Relaxed crystal structures

Mg(ClO2)2 (C2/m), relaxed in r2SCAN+rVV10:
{"group": "C2/m", "cell": {"a": 8.713, "b": 3.333, "c": 6.741, "beta": 103.3}, "sites": [["Mg", "2a", 0, 0, 0], ["Cl", "4i", 0.3425, 0, 0.3129], ["O", "4i", 0.3916, 0, 0.0986], ["O", "4i", 0.1598, 0, 0.2797]]}

YBr3(ClO2)2 (C2/m), relaxed in r2SCAN+rVV10:
{"group": "C2/m", "cell": {"a": 8.574, "b": 10.665, "c": 5.24, "beta": 96.54}, "sites": [["Y", "2a", 0, 0, 0], ["Br", "2b", 0, 0.5, 0], ["Br", "4i", 0.2937, 0, 0.315], ["Cl", "4h", 0, 0.2281, 0.5], ["O", "8j", 0.0707, 0.144, 0.729]]}

LaBr3(ClO2)2 (P-1), relaxed in r2SCAN+rVV10:
{"group": "P-1", "cell": {"a": 4.421, "b": 7.114, "c": 7.534, "alpha": 113.9, "beta": 92.51, "gamma": 75.76}, "sites": [["La", "1a", 0, 0, 0], ["Br", "1e", 0.5, 0.5, 0], ["Br", "2i", 0.8674, 0.2125, 0.7118], ["Cl", "2i", 0.3139, 0.2997, 0.3702], ["O", "2i", 0.4893, 0.1049, 0.1786], ["O", "2i", 0.9662, 0.3293, 0.3104]]}

YBr3(ClO2)2 (P-1), relaxed in r2SCAN+rVV10:
{"group": "P-1", "cell": {"a": 4.225, "b": 7.957, "c": 6.889, "alpha": 116.63, "beta": 93.24, "gamma": 78.23}, "sites": [["Y", "1a", 0, 0, 0], ["Br", "1e", 0.5, 0.5, 0], ["Br", "2i", 0.8751, 0.1954, 0.7324], ["Cl", "2i", 0.3208, 0.3126, 0.376], ["O", "2i", 0.4895, 0.1152, 0.1788], ["O", "2i", 0.9597, 0.3096, 0.3089]]}

YBr3(ClO2)2 (P2/c), relaxed in r2SCAN+rVV10:
{"group": "P2/c", "cell": {"a": 4.175, "b": 6.63, "c": 15.891, "beta": 109.34}, "sites": [["Y", "2a", 0, 0, 0], ["Br", "2e", 0, 0.6626, 0.25], ["Br", "4g", 0.0679, 0.6259, 0.0961], ["Cl", "4g", 0.617, 0.1801, 0.1559], ["O", "4g", 0.5908, 0.1248, 0.0556], ["O", "4g", 0.2473, 0.1235, 0.1511]]}

YBr4O2(ClO2) (P-1), relaxed in r2SCAN+rVV10:
{"group": "P-1", "cell": {"a": 4.21, "b": 7.269, "c": 15.153, "alpha": 94.8, "beta": 112.37, "gamma": 90.58}, "sites": [["Y", "1a", 0, 0, 0], ["Y", "1b", 0, 0, 0.5], ["Br", "2i", 0.0023, 0.6721, 0.259], ["Br", "2i", 0.0831, 0.6798, 0.0952], ["Br", "2i", 0.9265, 0.6197, 0.4097], ["Br", "2i", 0.3387, 0.1547, 0.3245], ["Cl", "2i", 0.6061, 0.2758, 0.1387], ["O", "2i", 0.6136, 0.1007, 0.0679], ["O", "2i", 0.2511, 0.2292, 0.1446], ["O", "2i", 0.3997, 0.0924, 0.4397], ["O", "2i", 0.7614, 0.1057, 0.3432]]}

LaBr4O2(ClO2) (P-1), relaxed in r2SCAN+rVV10:
{"group": "P-1", "cell": {"a": 4.407, "b": 7.766, "c": 14.709, "alpha": 101.27, "beta": 114.14, "gamma": 88.35}, "sites": [["La", "1a", 0, 0, 0], ["La", "1b", 0, 0, 0.5], ["Br", "2i", 0.0776, 0.6745, 0.271], ["Br", "2i", 0.165, 0.7045, 0.1078], ["Br", "2i", 0.9781, 0.5961, 0.413], ["Br", "2i", 0.338, 0.1629, 0.3261], ["Cl", "2i", 0.5918, 0.2998, 0.1483], ["O", "2i", 0.6137, 0.125, 0.0736], ["O", "2i", 0.2556, 0.2614, 0.1548], ["O", "2i", 0.3923, 0.0951, 0.439], ["O", "2i", 0.7263, 0.1026, 0.3323]]}

YBr4O(ClO2) (Pc), relaxed in r2SCAN+rVV10:
{"group": "Pc", "cell": {"a": 3.977, "b": 6.612, "c": 15.819, "beta": 99.34}, "sites": [["Y", "2a", 0, 0.0404, 0], ["Br", "2a", -0.0394, 0.6511, 0.2311], ["Br", "2a", 0.0641, 0.6449, 0.0746], ["Br", "2a", 0.8543, 0.6184, 0.3842], ["Br", "2a", 0.2878, 0.882, 0.8288], ["Cl", "2a", 0.5133, 0.2177, 0.1521], ["O", "2a", 0.5434, 0.1943, 0.0524], ["O", "2a", 0.1415, 0.133, 0.1488], ["O", "2a", 0.458, 0.937, 0.9412]]}

YBr4O(ClO2) (Pc), relaxed in r2SCAN:
{"group": "Pc", "cell": {"a": 3.946, "b": 7.804, "c": 14.562, "beta": 103.29}, "sites": [["Y", "2a", 0, 0.1445, 0], ["Br", "2a", -0.0516, 0.6911, 0.2047], ["Br", "2a", 0.0514, 0.7785, 0.0447], ["Br", "2a", 0.8622, 0.5793, 0.3632], ["Br", "2a", 0.3864, 0.9449, 0.8293], ["Cl", "2a", 0.523, 0.3369, 0.158], ["O", "2a", 0.5802, 0.3205, 0.0538], ["O", "2a", 0.2556, 0.184, 0.16], ["O", "2a", 0.4497, 1.0675, 0.9406]]}

YBr4O(ClO2) (Pc), relaxed in r2SCAN+rVV10:
{"group": "Pc", "cell": {"a": 3.899, "b": 7.483, "c": 14.659, "beta": 103.91}, "sites": [["Y", "2a", 0, 0.1432, 0], ["Br", "2a", -0.051, 0.6873, 0.2041], ["Br", "2a", 0.0497, 0.7618, 0.0434], ["Br", "2a", 0.86, 0.5733, 0.3616], ["Br", "2a", 0.3871, 0.9411, 0.8275], ["Cl", "2a", 0.5312, 0.3369, 0.1591], ["O", "2a", 0.5787, 0.3254, 0.0543], ["O", "2a", 0.2643, 0.1739, 0.1592], ["O", "2a", 0.4457, 0.0612, 0.9403]]}

LaBr4O2(ClO2) (P1), relaxed in r2SCAN+rVV10:
{"group": "P1", "cell": {"a": 4.38, "b": 7.442, "c": 7.392, "alpha": 114.28, "beta": 93.07, "gamma": 75.48}, "sites": [["La", "1a", 0, 0, 0], ["Br", "1a", 0.5267, 0.4154, -0.0611], ["Br", "1a", 0.8961, 0.1285, 0.6521], ["Br", "1a", 0.1532, 0.7122, 0.2174], ["Br", "1a", 0.6915, 0.6701, 0.6205], ["Cl", "1a", 0.3259, 0.2986, 0.3829], ["O", "1a", 0.4972, 0.092, 0.2044], ["O", "1a", 0.9761, 0.3329, 0.3136], ["O", "1a", 0.5249, 0.8787, 0.8433], ["O", "1a", 0.0768, 0.6686, 0.6889]]}

LaBr4O2(ClO2) (Pc), relaxed in r2SCAN+rVV10:
{"group": "Pc", "cell": {"a": 10.685, "b": 6.25, "c": 6.15, "beta": 104.61}, "sites": [["La", "2a", 0, 0.7501, 0], ["Br", "2a", 0.3354, 0.7524, 0.1268], ["Br", "2a", 0.5053, 0.7492, 0.5093], ["Br", "2a", 0.6699, 0.7512, 0.8824], ["Br", "2a", 0.2021, 0.7533, 0.5819], ["Cl", "2a", 0.8095, 0.7522, 0.4232], ["O", "2a", 0.8971, 0.8961, 0.3065], ["O", "2a", 0.8965, 0.5977, 0.6056], ["O", "2a", 0.1002, 0.5864, 0.3834], ["O", "2a", 0.0987, 0.9071, 0.7017]]}

YBr4O(ClO2) (P-1), relaxed in r2SCAN+rVV10:
{"group": "P-1", "cell": {"a": 7.3, "b": 6.701, "c": 9.498, "alpha": 117.9, "beta": 85.24, "gamma": 98.84}, "sites": [["Y", "2i", 0.2524, 0.1051, 0.0034], ["Br", "2i", 0.3391, 0.3696, 0.3323], ["Br", "2i", 0.2733, 0.1504, 0.5047], ["Br", "2i", 0.2163, 0.9229, 0.6523], ["Br", "2i", 0.8953, 0.4645, 0.238], ["Cl", "2i", 0.6711, 0.2892, 0.8645], ["O", "2i", 0.9639, 0.1979, 0.071], ["O", "2i", 0.5792, 0.1445, -0.046], ["O", "2i", 0.6996, 0.545, -0.0138]]}

YBr4O(ClO2) (P-1), relaxed in r2SCAN+rVV10:
{"group": "P-1", "cell": {"a": 7.291, "b": 6.9, "c": 9.376, "alpha": 89.98, "beta": 115.03, "gamma": 104.08}, "sites": [["Y", "2i", 0.2655, 0.1122, 0.0004], ["Br", "2i", 0.5224, 0.1018, 0.3348], ["Br", "2i", 0.7203, 0.4722, 0.3489], ["Br", "2i", 0.9153, 0.8214, 0.3348], ["Br", "2i", 0.102, 0.3125, 0.2701], ["Cl", "2i", 0.6822, 0.3569, 0.906], ["O", "2i", 1.0348, 0.1321, 0.1011], ["O", "2i", 0.5975, 0.177, 0.9914], ["O", "2i", 0.7179, 0.5576, 0.9991]]}
